Crystal record: HgIn4As4Te (R3m)

HgIn4As4Te was derived from HgIn4As4Se (R3m; itself a constructed crystal) by replacing Se by Te.

How was it computed?
We optimised the atoms and lattice with plane-wave r2SCAN in VASP, keeping the symmetry. For comparison we relaxed it with PBEsol (VASP), the machine-learned potential MACE-MPA-0+D3(BJ) and SOGGA (VASP).

Computing times, on virtual CPUs of a shared AMD EPYC server
Method | k-points | One run
r2SCAN (VASP) | 7×7×7 | 3.7 min on 8 CPUs
PBEsol (VASP) | 7×7×7 | 4.2 min on 2 CPUs
SOGGA (VASP) | 7×7×7 | 3.7 min on 2 CPUs
HSE06 (VASP) | 4×4×4 | 24 min on 16 CPUs
MACE-MPA-0+D3(BJ) | n/a | under 1 s on 1 CPU
One run is the wall time to compute the 10-atom cell from scratch, at fixed geometry with those k-points, plus any analysis of its bands, orbitals and charges, which differs between methods. Semilocal runs correct the energies, forces and stresses of HSE06 (VASP) for a coarse k-mesh, and a single run's time leaves them out.

SOGGA is a GGA for solids, which keeps the gradient expansion to second order.

Where are the atoms?
The crystal is trigonal (R3m). Its primitive cell in fractional coordinates:
a, b, c = 4.366, 4.366, 18.227 Å; α, β, γ = 96.88°, 90°, 120°
As 0.0508 0.1016 0.1524
As 0.2449 0.4898 0.7347
As 0.4486 0.8973 0.3459
As 0.8468 0.6935 0.5403
Te 0.6458 0.2916 0.9374
In 0.1958 0.3916 0.5874
In 0.3995 0.799 0.1985
In 0.5938 0.1875 0.7813
In 0.7977 0.5954 0.3931
Hg 0.0034 0.0067 0.0101

Hg has 1 As at 2.57 and 3 Te at 2.84 Å.

What is known of its stability?
At 0 K, MACE-MPA-0+D3(BJ) finds no imaginary vibration in a supercell of 40 atoms.

What does the calculation predict?
Property | Method and value
Formation energy (eV/atom) | r2SCAN gives −0.336, PBEsol gives −0.170, MACE-MPA-0+D3(BJ) gives −0.146, SOGGA gives −0.128
Volume per atom (Å³) | r2SCAN gives 29.80, PBEsol gives 29.43, MACE-MPA-0+D3(BJ) gives 30.01, SOGGA gives 29.08
Bulk modulus (GPa) | MACE-MPA-0+D3(BJ) gives 54

It has no band gap in r2SCAN. It has none in HSE06 either.